Relaxed structures: P6222 NbGe2(10-10) on F-43m ZnSe(110)

2 cells of NbGe2(10-10) on 3 of ZnSe(110), with [0001] along [1-1-2]; the film is strained by +2.1% and −1.4% in the plane and −0.1% along its normal. The learned potential PET-MAD placed the film on the substrate, for up to three pairs of terminations. DFT then relaxed up to 6 Å on each side of the interface, with the rest of the substrate held and the rest of the film rigid, and the same atoms of each slab alone.

The interface (36 Ge, 18 Nb, 30 Se and 30 Zn atoms), relaxed in r2SCAN+rVV10:
114
Lattice="3.9914 5.6447 0 -7.9828 5.6447 0 0 0 46.08" pbc="T T F"
Se -3.995 4.356 7.026
Se -0.003 4.356 7.026
Se -3.995 10.001 7.026
Zn -2 3.236 7.658
Zn 1.991 3.236 7.658
Zn -2 8.88 7.658
Zn -3.991 5.633 9.095
Zn 0.001 5.633 9.095
Zn -3.991 11.277 9.095
Se -5.988 7.052 9.196
Se -1.996 7.052 9.196
Se 1.995 7.052 9.196
Zn -1.994 2.833 11.194
Zn 1.997 2.833 11.194
Se -3.991 4.252 11.151
Se 0 4.252 11.151
Zn -1.994 8.478 11.194
Se -3.991 9.897 11.151
Zn 0 0 13.164
Se -1.996 1.411 13.164
Zn -3.991 5.645 13.164
Zn 0 5.645 13.164
Se -5.987 7.056 13.164
Se -1.996 7.056 13.164
Zn -1.996 2.822 15.16
Zn 1.996 2.822 15.16
Se -3.991 4.234 15.16
Se 0 4.234 15.16
Zn -1.996 8.467 15.16
Se -3.991 9.878 15.16
Zn 0 0 17.155
Se -1.996 1.411 17.155
Zn -3.991 5.645 17.155
Zn 0 5.645 17.155
Se -5.987 7.056 17.155
Se -1.996 7.056 17.155
Zn -1.996 2.822 19.151
Zn 1.996 2.822 19.151
Se -3.991 4.234 19.151
Se 0 4.234 19.151
Zn -1.996 8.467 19.151
Se -3.991 9.878 19.151
Zn 3.973 5.655 21.141
Se -5.979 7.027 21.129
Se -1.99 7.019 21.099
Se 1.982 7.054 21.143
Zn -3.986 5.61 21.178
Zn 0.012 5.613 21.175
Zn -1.987 8.548 22.964
Zn -5.999 8.444 23.097
Se -4 9.858 23.115
Zn -1.986 2.718 23.21
Se -3.973 4.211 23.195
Se -0.016 4.184 23.156
Se -2.015 6.975 24.871
Se -6.051 7.121 25.148
Zn 0.079 5.477 25.237
Zn -4.084 5.626 25.196
Se 2.023 6.982 25.181
Zn -4.015 11.105 25.22
Nb 1.883 3.188 27.179
Nb -2.019 6.274 27.275
Ge -4.25 4.882 27.585
Ge -3.88 10.221 27.612
Ge -0.399 2.063 27.744
Ge 0.184 7.661 27.729
Ge -0.032 4.761 27.753
Ge -4.057 7.61 28.434
Nb -2.37 3.679 29.163
Nb 2.253 5.967 29.196
Nb -6.393 6.435 29.189
Nb -1.801 8.874 29.186
Ge 1.841 3.423 29.939
Ge -2.003 6.215 30.004
Ge 0.254 7.387 30.536
Ge -0.398 2.254 30.56
Ge -4.348 5.04 30.579
Ge -3.813 10.228 30.586
Nb -4.071 7.636 31.299
Nb -0.075 4.819 31.419
Ge -2.44 3.633 32.005
Ge 2.281 6.005 32.004
Ge -6.427 6.452 31.99
Ge -1.718 8.826 32.002
Ge 1.917 3.407 32.707
Ge -2.075 6.229 32.707
Nb -0.412 2.225 33.456
Nb -4.404 5.048 33.456
Nb 0.256 7.41 33.459
Nb -3.735 10.232 33.459
Ge -0.08 4.817 34.24
Ge -4.072 7.639 34.24
Ge -2.382 3.63 34.898
Ge 2.218 6.01 34.904
Ge -6.373 6.453 34.898
Ge -1.774 8.832 34.904
Nb 1.918 3.406 35.545
Nb -2.073 6.228 35.545
Ge -0.429 2.257 36.311
Ge -4.42 5.08 36.311
Ge 0.265 7.384 36.308
Ge -3.726 10.207 36.308
Ge -0.084 4.82 37.143
Ge -4.076 7.643 37.143
Nb -2.436 3.681 37.692
Nb 2.272 5.957 37.693
Nb -6.428 6.503 37.692
Nb -1.72 8.78 37.693
Ge 1.906 3.41 38.436
Ge -2.085 6.232 38.436
Ge -0.521 2.423 39.071
Ge -4.513 5.245 39.071
Ge 0.354 7.223 39.067
Ge -3.637 10.045 39.067

The strained slab of P6222 NbGe2(10-10) alone (36 Ge and 18 Nb atoms), relaxed in r2SCAN+rVV10:
54
Lattice="3.9914 5.6447 0 -7.9828 5.6447 0 0 0 25.6" pbc="T T F"
Nb 1.915 3.358 6.958
Nb -2.077 6.181 6.958
Ge -0.288 2.003 7.202
Ge -4.28 4.825 7.203
Ge 0.128 7.531 7.205
Ge -3.864 10.354 7.204
Ge -0.082 4.768 7.982
Ge -4.073 7.59 7.983
Nb -2.375 3.568 8.742
Nb 2.212 5.968 8.741
Nb -6.366 6.39 8.742
Nb -1.779 8.79 8.741
Ge 1.913 3.357 9.587
Ge -2.078 6.179 9.587
Ge -0.37 2.164 10.134
Ge -4.362 4.986 10.134
Ge 0.207 7.372 10.134
Ge -3.785 10.194 10.134
Nb -0.082 4.769 10.903
Nb -4.074 7.591 10.903
Ge -2.43 3.577 11.581
Ge 2.265 5.96 11.582
Ge -6.421 6.399 11.581
Ge -1.727 8.782 11.582
Ge 1.912 3.358 12.291
Ge -2.079 6.18 12.291
Nb -0.417 2.176 13.039
Nb -4.409 4.999 13.039
Nb 0.251 7.361 13.042
Nb -3.74 10.184 13.042
Ge -0.085 4.768 13.823
Ge -4.077 7.59 13.823
Ge -2.387 3.581 14.482
Ge 2.213 5.961 14.487
Ge -6.378 6.404 14.482
Ge -1.779 8.783 14.487
Nb 1.913 3.357 15.129
Nb -2.078 6.179 15.129
Ge -0.434 2.208 15.895
Ge -4.425 5.03 15.895
Ge 0.261 7.335 15.892
Ge -3.731 10.158 15.892
Ge -0.089 4.771 16.726
Ge -4.081 7.594 16.726
Nb -2.441 3.632 17.276
Nb 2.267 5.908 17.277
Nb -6.433 6.454 17.276
Nb -1.725 8.731 17.277
Ge 1.901 3.361 18.02
Ge -2.09 6.183 18.02
Ge -0.526 2.374 18.655
Ge -4.518 5.196 18.655
Ge 0.349 7.174 18.651
Ge -3.642 9.996 18.651

The interface (36 Ge, 18 Nb, 30 Se and 30 Zn atoms), relaxed in r2SCAN+rVV10:
114
Lattice="3.9914 5.6447 0 -7.9828 5.6447 0 0 0 46.08" pbc="T T F"
Se -3.995 4.356 6.955
Se -0.003 4.356 6.955
Se -3.995 10.001 6.955
Zn -2 3.236 7.587
Zn 1.991 3.236 7.587
Zn -2 8.88 7.587
Zn -3.991 5.633 9.023
Zn 0.001 5.633 9.023
Zn -3.991 11.277 9.023
Se -5.988 7.052 9.124
Se -1.996 7.052 9.124
Se 1.995 7.052 9.124
Zn -1.994 2.833 11.123
Zn 1.997 2.833 11.123
Se -3.991 4.252 11.079
Se 0 4.252 11.079
Zn -1.994 8.478 11.123
Se -3.991 9.897 11.079
Zn 0 0 13.093
Se -1.996 1.411 13.093
Zn -3.991 5.645 13.093
Zn 0 5.645 13.093
Se -5.987 7.056 13.093
Se -1.996 7.056 13.093
Zn -1.996 2.822 15.088
Zn 1.996 2.822 15.088
Se -3.991 4.234 15.088
Se 0 4.234 15.088
Zn -1.996 8.467 15.088
Se -3.991 9.878 15.088
Zn 0 0 17.084
Se -1.996 1.411 17.084
Zn -3.991 5.645 17.084
Zn 0 5.645 17.084
Se -5.987 7.056 17.084
Se -1.996 7.056 17.084
Zn -1.996 2.822 19.08
Zn 1.996 2.822 19.08
Se -3.991 4.234 19.08
Se 0 4.234 19.08
Zn -1.996 8.467 19.08
Se -3.991 9.878 19.08
Se -1.979 7.052 21.046
Zn 0.003 0.007 21.085
Zn -3.969 5.643 21.077
Zn -0.001 5.632 21.058
Se -5.974 7.048 21.072
Se 1.986 7.051 21.093
Se -0.025 4.139 23.016
Zn -1.99 8.486 23.013
Zn -2.065 2.805 23.114
Se -3.99 4.277 23.094
Zn -5.961 8.451 23.07
Se -3.985 9.872 23.071
Zn -0.055 5.91 24.588
Se 2.113 6.843 25.017
Zn -3.782 5.664 25.122
Se -5.924 7.095 25.08
Se -1.908 7.251 25.06
Zn -3.694 10.986 25.237
Ge -2.969 4.686 27.239
Ge -2.671 10.025 27.323
Ge 1.353 7.287 27.39
Ge 1.161 2.029 27.457
Ge 1.215 4.661 28.003
Ge -2.842 7.433 28.032
Nb -1.084 3.409 28.787
Nb 3.504 5.889 28.807
Nb -0.527 8.668 28.805
Nb -5.113 6.213 28.852
Ge -0.836 6.046 29.442
Ge -4.746 8.872 29.418
Ge 0.925 2.025 30.241
Ge -3.09 4.859 30.175
Ge 1.482 7.246 30.222
Ge -2.509 10.035 30.212
Nb 1.206 4.638 30.903
Nb -2.797 7.458 30.97
Ge -1.141 3.469 31.578
Ge 3.539 5.792 31.595
Ge -5.144 6.277 31.603
Ge -0.442 8.628 31.6
Ge -0.8 6.047 32.278
Ge -4.793 8.862 32.292
Nb 0.862 2.039 33.043
Nb -3.129 4.861 33.043
Nb 1.531 7.224 33.046
Nb -2.461 10.046 33.046
Ge 1.197 4.631 33.794
Ge -2.794 7.454 33.794
Ge -1.119 3.425 34.498
Ge 3.508 5.84 34.505
Ge -5.111 6.247 34.498
Ge -0.483 8.662 34.505
Nb -0.797 6.042 35.161
Nb -4.789 8.864 35.161
Ge 0.871 2.061 35.949
Ge -3.12 4.884 35.949
Ge 1.517 7.204 35.955
Ge -2.474 10.026 35.955
Ge 1.196 4.631 36.494
Ge -2.796 7.453 36.494
Nb -1.126 3.465 37.299
Nb 3.521 5.804 37.305
Nb -5.117 6.287 37.299
Nb -0.47 8.626 37.305
Ge -0.805 6.043 38.19
Ge -4.796 8.865 38.19
Ge 0.641 2.076 38.891
Ge -3.351 4.899 38.891
Ge 1.744 7.197 38.885
Ge -2.248 10.02 38.885
Nb 1.195 4.633 39.14
Nb -2.797 7.456 39.14

The strained slab of P6222 NbGe2(10-10) alone (36 Ge and 18 Nb atoms), relaxed in r2SCAN+rVV10:
54
Lattice="3.9914 5.6447 0 -7.9828 5.6447 0 0 0 25.6" pbc="T T F"
Ge 1.061 1.983 6.938
Ge -2.93 4.805 6.938
Ge 1.362 7.224 6.943
Ge -2.63 10.046 6.943
Ge 1.211 4.603 7.564
Ge -2.781 7.425 7.564
Nb -1.066 3.401 8.305
Nb 3.488 5.806 8.305
Nb -5.057 6.223 8.305
Nb -0.504 8.629 8.305
Ge -0.784 6.015 9.011
Ge -4.776 8.837 9.011
Ge 0.921 2.017 9.683
Ge -3.07 4.84 9.683
Ge 1.501 7.19 9.685
Ge -2.491 10.013 9.685
Nb 1.212 4.604 10.475
Nb -2.78 7.426 10.475
Ge -1.143 3.436 11.095
Ge 3.566 5.77 11.096
Ge -5.134 6.259 11.095
Ge -0.426 8.593 11.096
Ge -0.784 6.015 11.811
Ge -4.776 8.838 11.811
Nb 0.877 2.011 12.552
Nb -3.114 4.833 12.552
Nb 1.546 7.196 12.555
Nb -2.446 10.018 12.555
Ge 1.212 4.604 13.302
Ge -2.779 7.426 13.302
Ge -1.104 3.397 14.007
Ge 3.523 5.812 14.013
Ge -5.096 6.219 14.007
Ge -0.468 8.634 14.013
Nb -0.783 6.014 14.669
Nb -4.774 8.837 14.669
Ge 0.886 2.034 15.457
Ge -3.105 4.856 15.457
Ge 1.532 7.176 15.463
Ge -2.459 9.998 15.463
Ge 1.211 4.603 16.002
Ge -2.781 7.426 16.002
Nb -1.111 3.437 16.807
Nb 3.536 5.776 16.813
Nb -5.103 6.26 16.807
Nb -0.456 8.598 16.813
Ge -0.79 6.015 17.698
Ge -4.781 8.838 17.698
Ge 0.656 2.048 18.399
Ge -3.336 4.871 18.399
Ge 1.759 7.17 18.394
Ge -2.233 9.992 18.394
Nb 1.21 4.606 18.648
Nb -2.782 7.428 18.648
